Relaxed surfaces of Mg5TeSe3S (R3m)

Miller indices refer to the conventional cell with roughly a = 3.8 Å, c = 46.9 Å. A slab's termination, or an adsorbate's site, needn't be the most stable one. Unless it was free, the lattice is the bulk crystal's, which may come from another functional.

A (1 0 -1 10) slab (20 Mg, 4 S, 12 Se and 4 Te atoms), relaxed in r2SCAN+rVV10 with the first 20 atoms held:
40
Lattice="3.8895 0 0 0 19.4501 0 0 0 22.8054" pbc="T T F"
Mg 1.945 9.891 9.91
Se 0 11.813 9.927
Mg 1.945 13.742 9.938
Te 0 7.78 10.028
S 0 15.577 10.016
Mg 1.945 1.819 10.117
Se 0 3.747 10.129
Mg 1.945 5.67 10.144
Mg 1.945 17.413 10.093
Se 0 19.341 10.105
Mg 0 11.836 12.661
Se 1.945 13.758 12.677
Mg 0 15.686 12.689
Te 1.945 9.725 12.778
S 1.945 17.522 12.766
Mg 0 19.358 12.843
Se 1.945 1.835 12.856
Mg 0 3.763 12.868
Se 1.945 5.692 12.879
Mg 0 7.615 12.895
Te 1.945 5.765 6.953
Se 1.945 9.901 7.125
Mg 0 7.929 7.236
Se 1.945 1.801 7.341
S 1.945 13.715 7.335
Se 1.945 17.435 7.294
Mg 0 11.862 7.357
Mg 0 3.698 7.453
Mg 0 15.528 7.513
Mg 0 19.341 7.503
Mg 1.945 17.586 15.265
Mg 1.945 1.779 15.423
Mg 1.945 13.801 15.351
S 0 19.386 15.449
Mg 1.945 5.676 15.492
Se 0 15.689 15.467
Mg 1.945 9.59 15.568
Se 0 3.73 15.667
Se 0 7.626 15.673
Te 0 11.742 15.859

A (11-20) slab (30 Mg, 6 S, 18 Se and 6 Te atoms), relaxed in r2SCAN+rVV10:
60
Lattice="6.7368 0 0 2.2456 15.882 0 0 0 24.0437" pbc="T T F"
Te 6.734 -0.001 6.513
Se 4.433 12.462 7.03
Se 4.567 3.444 7.071
Se 6.701 9.335 7.148
Mg 2.392 1.857 7.284
Mg 6.615 14.05 7.26
S 2.27 6.375 7.402
Mg 2.179 10.899 7.496
Mg 6.844 4.979 7.621
Mg 4.44 7.79 7.646
Mg 5.719 1.65 8.573
Mg 3.264 14.214 8.564
Mg 5.593 10.99 8.884
Mg 3.412 4.836 9.009
Mg 7.845 7.869 9.04
Te 5.613 15.876 9.03
Se 1.145 3.218 9.116
Se 7.835 12.611 9.051
Se 3.362 9.447 9.24
S 5.627 6.357 9.259
Te 2.243 15.862 10.873
Se 4.472 3.3 11.026
Se 6.743 9.443 11.019
Se 4.508 12.57 11.007
S 2.238 6.355 11.079
Mg 2.274 1.762 11.214
Mg 6.735 4.883 11.21
Mg 4.489 7.825 11.224
Mg 2.242 11.029 11.206
Mg 6.713 14.088 11.207
Mg 5.642 1.762 12.83
Mg 3.366 4.883 12.834
Mg 1.12 7.825 12.82
Mg 5.611 11.029 12.838
Mg 3.345 14.088 12.836
Se 1.104 3.3 13.017
S 5.606 6.355 12.965
Se 3.375 9.443 13.025
Se 7.876 12.57 13.036
Te 5.612 15.862 13.171
S 2.259 6.357 14.785
Se 6.73 9.447 14.804
Se 4.513 3.218 14.928
Mg 6.78 4.836 15.034
Mg 4.476 7.869 15.004
Se 4.467 12.611 14.992
Te 2.245 15.876 15.014
Mg 2.225 10.99 15.159
Mg 2.35 1.65 15.471
Mg 6.632 14.214 15.479
Mg 3.476 4.979 16.423
Mg 7.808 7.79 16.397
Mg 5.547 10.899 16.548
S 5.639 6.375 16.642
Mg 5.761 1.857 16.76
Mg 3.247 14.05 16.784
Se 3.333 9.335 16.895
Se 1.199 3.444 16.973
Se 7.801 12.462 17.014
Te 3.366 -0.001 17.531

A (10-17) slab (40 Mg, 8 S, 24 Se and 8 Te atoms), relaxed in r2SCAN+rVV10 with the first 30 atoms held:
80
Lattice="7.779 0 0 -1.9447 17.7204 0 0 0 26.3958" pbc="T T F"
Mg 0 7.394 11.016
Mg 3.889 7.394 11.016
S 1.945 9.195 11.377
S 5.834 9.195 11.377
Mg 0 10.997 11.738
Mg 3.889 10.997 11.738
Se 1.945 12.899 12.05
Se 5.834 12.899 12.05
Mg 0 14.802 12.361
Mg 3.889 14.802 12.361
Se 1.945 16.705 12.672
Se 5.834 16.705 12.672
Mg 1.945 0.882 12.986
Mg 5.834 0.882 12.986
Te 0 2.985 13.198
Te 3.889 2.985 13.198
Mg 1.945 5.088 13.41
Mg 5.834 5.088 13.41
Se 0 6.984 13.724
Se 3.889 6.984 13.724
Mg 1.945 8.888 14.035
Mg 5.834 8.888 14.035
S 0 10.689 14.396
S 3.889 10.689 14.396
Mg 1.945 12.491 14.757
Mg 5.834 12.491 14.757
Se 0 14.393 15.069
Se 3.889 14.393 15.069
Mg 1.945 16.296 15.38
Mg 5.834 16.296 15.38
Te 0.004 0.486 6.347
Mg 1.713 2.412 7.393
Mg 6.071 2.409 7.392
Se 3.893 3.991 7.514
Se 0.001 4.383 7.635
Mg 1.957 6.09 8.262
Mg 5.818 6.087 8.26
S 3.889 7.772 8.45
S 0 7.866 8.486
Mg 1.917 9.611 8.931
Mg 5.86 9.609 8.929
Se 3.89 11.439 8.97
Se -0.002 11.495 8.969
Mg 5.839 17.075 8.972
Mg 1.945 13.32 9.435
Mg 5.832 13.309 9.487
Se -0.006 15.201 9.545
Se 3.894 15.184 9.536
Te 1.948 1.37 10
Te 5.834 1.356 9.996
Mg 1.944 16.922 10.035
Mg 3.892 3.514 10.219
Mg 0.001 3.584 10.33
Se 1.955 5.422 10.756
Se 5.825 5.419 10.755
Se 1.935 0.516 15.672
Se 5.844 0.519 15.673
Mg 3.888 2.374 16.071
Mg -0.002 2.442 16.189
Te 1.942 4.588 16.387
Te 5.835 4.6 16.39
Mg -0.001 6.75 16.353
Se 1.949 8.466 16.847
Se 5.832 8.484 16.854
Mg 0.003 10.343 16.914
Mg 3.888 10.349 16.865
S 1.947 12.074 17.33
S 5.834 12.121 17.339
Mg 3.887 6.606 17.407
Mg 0.021 13.861 17.57
Mg 3.868 13.859 17.571
Se 1.945 15.711 18.123
Se 5.835 15.808 18.145
Mg -0.009 17.611 18.21
Mg 3.899 17.612 18.211
Se 3.889 1.619 18.758
Se -0.002 2.003 18.895
Mg 2.175 3.582 19.006
Mg 5.601 3.583 19.007
Te 3.887 5.508 20.043

A (10-14) slab (40 Mg, 8 S, 24 Se and 8 Te atoms), relaxed in r2SCAN+rVV10 with the first 28 atoms held:
80
Lattice="7.779 0 0 0 16.5049 0 0 0 27.3158" pbc="T T F"
Se 1.945 4.749 11.65
Se 5.834 4.749 11.65
Mg 1.945 12.684 11.74
Mg 5.834 12.684 11.74
Mg 0 6.564 12.304
Mg 3.889 6.564 12.304
Se 0 14.498 12.394
Se 3.889 14.498 12.394
S 1.945 8.268 12.989
S 5.834 8.268 12.989
Mg 1.945 16.306 13.049
Mg 5.834 16.306 13.049
Te 0 1.83 13.643
Te 3.889 1.83 13.643
Mg 0 9.973 13.673
Mg 3.889 9.973 13.673
Mg 1.945 3.859 14.236
Mg 5.834 3.859 14.236
Se 1.945 11.787 14.327
Se 5.834 11.787 14.327
Se 0 5.666 14.891
Se 3.889 5.666 14.891
Mg 0 13.6 14.981
Mg 3.889 13.6 14.981
Mg 1.945 7.48 15.545
Mg 5.834 7.48 15.545
Se 1.945 15.415 15.635
Se 5.834 15.415 15.635
Te 0 0.553 6.445
Mg 1.689 2.272 7.806
Mg 6.09 2.272 7.806
Mg 0 8.78 7.817
Se 1.989 10.138 7.872
Se 5.79 10.138 7.872
Se 3.889 3.837 8.203
Se 0 4.194 8.362
Mg 3.889 11.817 8.632
Mg 0 11.786 8.694
Mg 0 15.536 8.868
Se 1.947 13.638 9.08
Se 5.832 13.638 9.08
Mg 2.053 5.675 9.277
Mg 5.726 5.675 9.277
S 0 7.361 9.761
S 3.889 7.328 9.856
Mg 3.889 15.23 9.868
Te 1.946 0.867 10.212
Te 5.833 0.867 10.212
Mg 2.021 9.137 10.413
Mg 5.758 9.137 10.413
Mg 3.889 2.915 10.841
Mg 0 2.983 10.933
Se 3.889 10.922 11.15
Se 0 10.869 11.17
S 0 9.152 16.141
S 3.889 9.178 16.086
Mg 0 0.742 16.441
Mg 3.889 0.678 16.352
Mg 1.884 10.834 16.897
Mg 5.895 10.834 16.897
Te 1.945 2.781 17.05
Te 5.834 2.781 17.05
Mg 0 4.899 17.386
Se 0 12.753 17.59
Se 3.889 12.765 17.638
Mg 1.843 14.544 18.061
Mg 5.936 14.544 18.061
Se 1.924 6.482 18.178
Se 5.855 6.482 18.178
Mg 3.889 4.625 18.371
Mg 3.889 8.273 18.444
Mg 0 8.366 18.603
Se 3.889 16.043 18.92
Se 0 16.385 19.104
S 1.99 9.836 19.231
S 5.789 9.836 19.231
Mg 2.198 1.444 19.485
Mg 5.581 1.444 19.485
Mg 3.889 11.135 19.526
Te 3.889 3.166 20.834
